Relaxed structures: Cu(001) on S-ended Ti2SC(0001) (211 MAX structure)

The metal film is strained to fit the substrate, and the learned potential PET-MAD placed it. DFT then relaxed the substrate's upper half and the film's two nearest planes, with the rest of the film rigid.

The substrate's slab alone (20 C, 20 S and 40 Ti atoms), relaxed in r2SCAN+rVV10:
80
Lattice="4.7932 -2.7673 0 7.9886 13.8367 0 0 0 28.0833" pbc="T T F"
Ti 3.195 -1.845 5.5
Ti 1.597 0.923 5.5
Ti 4.793 0.923 5.5
Ti 3.195 3.69 5.5
Ti 6.39 3.69 5.5
Ti 4.793 6.457 5.5
Ti 7.988 6.458 5.5
Ti 6.39 9.225 5.5
Ti 9.586 9.225 5.5
Ti 7.988 11.992 5.5
C 0 0 6.503
C 3.195 0 6.503
C 1.598 2.768 6.503
C 4.793 2.768 6.503
C 3.195 5.535 6.503
C 6.391 5.535 6.503
C 4.793 8.302 6.503
C 7.989 8.302 6.503
C 6.391 11.07 6.503
C 9.586 11.07 6.503
Ti 1.598 -0.922 7.686
Ti 4.793 -0.922 7.686
Ti 3.196 1.845 7.686
Ti 6.391 1.845 7.686
Ti 4.793 4.612 7.686
Ti 7.989 4.612 7.686
Ti 6.391 7.38 7.686
Ti 9.586 7.38 7.686
Ti 7.989 10.147 7.686
Ti 11.184 10.147 7.686
S 3.195 -1.845 9.363
S 1.598 0.922 9.363
S 4.793 0.922 9.363
S 3.196 3.69 9.363
S 6.391 3.69 9.363
S 4.793 6.457 9.363
S 7.989 6.457 9.363
S 6.391 9.224 9.363
S 9.586 9.224 9.363
S 7.989 11.992 9.363
Ti 1.598 -0.923 11.053
Ti 4.793 -0.922 11.053
Ti 3.196 1.845 11.053
Ti 6.391 1.845 11.053
Ti 4.793 4.612 11.053
Ti 7.989 4.612 11.053
Ti 6.391 7.38 11.053
Ti 9.586 7.379 11.053
Ti 7.989 10.147 11.053
Ti 11.184 10.147 11.053
C 0 0 12.146
C 3.195 0 12.146
C 1.597 2.767 12.146
C 4.793 2.767 12.146
C 3.195 5.534 12.146
C 6.391 5.535 12.146
C 4.793 8.302 12.146
C 7.988 8.302 12.146
C 6.391 11.069 12.146
C 9.586 11.069 12.146
Ti 3.194 -1.845 13.4
Ti 1.597 0.922 13.4
Ti 4.792 0.922 13.4
Ti 3.194 3.69 13.4
Ti 6.39 3.69 13.4
Ti 4.792 6.457 13.4
Ti 7.988 6.457 13.4
Ti 6.39 9.224 13.4
Ti 9.585 9.224 13.4
Ti 7.988 11.992 13.4
S 1.597 -0.922 14.904
S 4.793 -0.923 14.904
S 3.195 1.845 14.904
S 6.39 1.845 14.904
S 4.793 4.612 14.904
S 7.988 4.612 14.904
S 6.39 7.38 14.904
S 9.586 7.379 14.904
S 7.988 10.147 14.904
S 11.184 10.147 14.904

The strained film alone (60 Cu atoms), relaxed in r2SCAN+rVV10:
60
Lattice="4.7932 -2.7673 0 7.9886 13.8367 0 0 0 28.0833" pbc="T T F"
Cu 3.457 -1.735 17.044
Cu 6.013 0.479 17.044
Cu 3.563 0.664 17.044
Cu 1.113 0.848 17.044
Cu 6.119 2.878 17.044
Cu 3.67 3.062 17.044
Cu 8.676 5.091 17.044
Cu 6.226 5.276 17.044
Cu 3.776 5.46 17.044
Cu 8.782 7.49 17.044
Cu 6.333 7.674 17.044
Cu 11.339 9.704 17.044
Cu 8.889 9.888 17.044
Cu 6.439 10.073 17.044
Cu 8.995 12.286 17.044
Cu 4.734 -0.627 18.866
Cu 2.284 -0.443 18.866
Cu 7.29 1.587 18.866
Cu 4.84 1.771 18.866
Cu 2.391 1.956 18.866
Cu 7.397 3.985 18.866
Cu 4.947 4.169 18.866
Cu 9.953 6.199 18.866
Cu 7.503 6.383 18.866
Cu 5.053 6.568 18.866
Cu 10.06 8.597 18.866
Cu 7.61 8.782 18.866
Cu 12.616 10.811 18.866
Cu 10.166 10.996 18.866
Cu 7.716 11.18 18.866
Cu 3.455 -1.733 20.745
Cu 6.011 0.481 20.745
Cu 3.562 0.665 20.745
Cu 1.112 0.849 20.745
Cu 6.118 2.879 20.745
Cu 3.668 3.063 20.745
Cu 8.674 5.093 20.745
Cu 6.224 5.277 20.745
Cu 3.775 5.462 20.745
Cu 8.781 7.491 20.745
Cu 6.331 7.676 20.745
Cu 11.337 9.705 20.745
Cu 8.887 9.889 20.745
Cu 6.437 10.074 20.745
Cu 8.994 12.288 20.745
Cu 4.733 -0.626 22.526
Cu 2.283 -0.442 22.526
Cu 7.29 1.587 22.526
Cu 4.84 1.772 22.526
Cu 2.39 1.956 22.526
Cu 7.396 3.986 22.526
Cu 4.946 4.17 22.526
Cu 9.952 6.2 22.526
Cu 7.503 6.384 22.526
Cu 5.053 6.569 22.526
Cu 10.059 8.598 22.526
Cu 7.609 8.782 22.526
Cu 12.615 10.812 22.526
Cu 10.165 10.996 22.526
Cu 7.716 11.181 22.526
